Relaxed structures: I4/mmm Ca4Sb2O(001) on I-42d MgGeP2(110)

6 cells of Ca4Sb2O(001) on 3 of MgGeP2(110), with [1-10] along [1-11]; the film is strained by +3.3% and −4.9% in the plane and +0.7% along its normal. The learned potential PET-MAD placed the film on the substrate, for up to three pairs of terminations. DFT then relaxed up to 6 Å on each side of the interface, with the rest of the substrate held and the rest of the film rigid, and the same atoms of each slab alone.

The strained slab of I4/mmm Ca4Sb2O(001) alone (72 Ca, 18 O and 36 Sb atoms), relaxed in r2SCAN+rVV10:
126
Lattice="6.6733 0 0 1.495 19.3385 0 0 0 34.56" pbc="T T F"
Ca 1.627 0.528 6.528
Ca 5.213 3.749 6.528
Ca 2.125 6.971 6.529
Ca 5.711 10.196 6.528
Ca 2.624 13.418 6.526
Ca 6.21 16.641 6.526
Sb 4.96 0.531 6.771
Sb 1.874 3.75 6.772
Sb 5.458 6.972 6.771
Sb 2.372 10.195 6.77
Sb 5.957 13.421 6.77
Sb 2.87 16.644 6.769
O 1.626 0.526 9.004
O 5.212 3.749 9.011
O 2.123 6.973 9.007
O 5.71 10.196 9.002
O 2.622 13.419 9.004
O 6.208 16.642 9.003
Ca 3.419 2.139 9.073
Ca 6.754 2.137 9.099
Ca 3.667 5.359 9.099
Ca 7.005 5.361 9.071
Ca 3.916 8.585 9.069
Ca 7.252 8.583 9.098
Ca 4.166 11.807 9.096
Ca 7.504 11.807 9.069
Ca 4.415 15.031 9.069
Ca 7.75 15.028 9.096
Ca 4.665 18.253 9.098
Ca 8.002 18.254 9.069
Sb 4.962 0.528 11.386
Sb 1.874 3.752 11.386
Sb 5.46 6.975 11.386
Sb 2.372 10.198 11.386
Sb 5.958 13.421 11.386
Sb 2.871 16.644 11.386
Ca 1.624 0.527 11.819
Ca 5.21 3.75 11.819
Ca 2.122 6.973 11.819
Ca 5.708 10.196 11.819
Ca 2.62 13.419 11.819
Ca 6.206 16.642 11.819
Ca 4.959 0.528 14.565
Ca 1.872 3.752 14.565
Ca 5.458 6.975 14.565
Ca 2.37 10.198 14.565
Ca 5.956 13.421 14.565
Ca 2.869 16.644 14.565
Sb 1.623 0.529 15
Sb 5.208 3.752 15
Sb 2.121 6.975 15
Sb 5.707 10.198 15
Sb 2.619 13.421 15
Sb 6.205 16.644 15
O 4.96 0.529 17.286
Ca 3.415 2.139 17.285
Ca 6.754 2.14 17.286
O 1.873 3.752 17.286
Ca 3.667 5.363 17.286
Ca 7.001 5.362 17.285
O 5.459 6.976 17.286
Ca 3.913 8.585 17.285
Ca 7.253 8.586 17.286
O 2.371 10.199 17.286
Ca 4.165 11.809 17.286
Ca 7.499 11.808 17.285
O 5.957 13.422 17.286
Ca 4.412 15.031 17.285
Ca 7.751 15.032 17.286
O 2.87 16.645 17.286
Ca 4.663 18.255 17.286
Ca 7.997 18.255 17.285
Sb 1.625 0.528 19.572
Sb 5.211 3.752 19.572
Sb 2.123 6.975 19.572
Sb 5.709 10.198 19.572
Sb 2.622 13.421 19.572
Sb 6.207 16.644 19.572
Ca 4.96 0.527 20.005
Ca 1.873 3.75 20.005
Ca 5.459 6.973 20.005
Ca 2.371 10.196 20.005
Ca 5.957 13.419 20.005
Ca 2.87 16.642 20.005
Ca 1.623 0.528 22.751
Ca 5.208 3.752 22.751
Ca 2.121 6.975 22.751
Ca 5.707 10.198 22.751
Ca 2.619 13.421 22.751
Ca 6.205 16.644 22.751
Sb 4.959 0.529 23.186
Sb 1.872 3.752 23.186
Sb 5.457 6.975 23.186
Sb 2.37 10.198 23.186
Sb 5.956 13.421 23.186
Sb 2.868 16.644 23.186
Ca 3.418 2.14 25.492
Ca 6.754 2.139 25.466
Ca 3.666 5.362 25.466
Ca 7.004 5.363 25.492
Ca 3.916 8.586 25.492
Ca 7.252 8.586 25.466
Ca 4.165 11.809 25.466
Ca 7.502 11.809 25.492
Ca 4.415 15.032 25.492
Ca 7.75 15.032 25.466
Ca 4.663 18.255 25.466
Ca 8.001 18.255 25.492
O 1.624 0.527 25.552
O 5.21 3.75 25.552
O 2.122 6.973 25.552
O 5.708 10.197 25.552
O 2.621 13.42 25.552
O 6.207 16.643 25.552
Sb 4.959 0.528 27.791
Sb 1.871 3.752 27.791
Sb 5.457 6.975 27.791
Sb 2.369 10.198 27.791
Sb 5.955 13.421 27.791
Sb 2.868 16.644 27.791
Ca 1.625 0.527 28.034
Ca 5.211 3.75 28.034
Ca 2.124 6.973 28.034
Ca 5.709 10.196 28.034
Ca 2.622 13.419 28.034
Ca 6.208 16.643 28.034
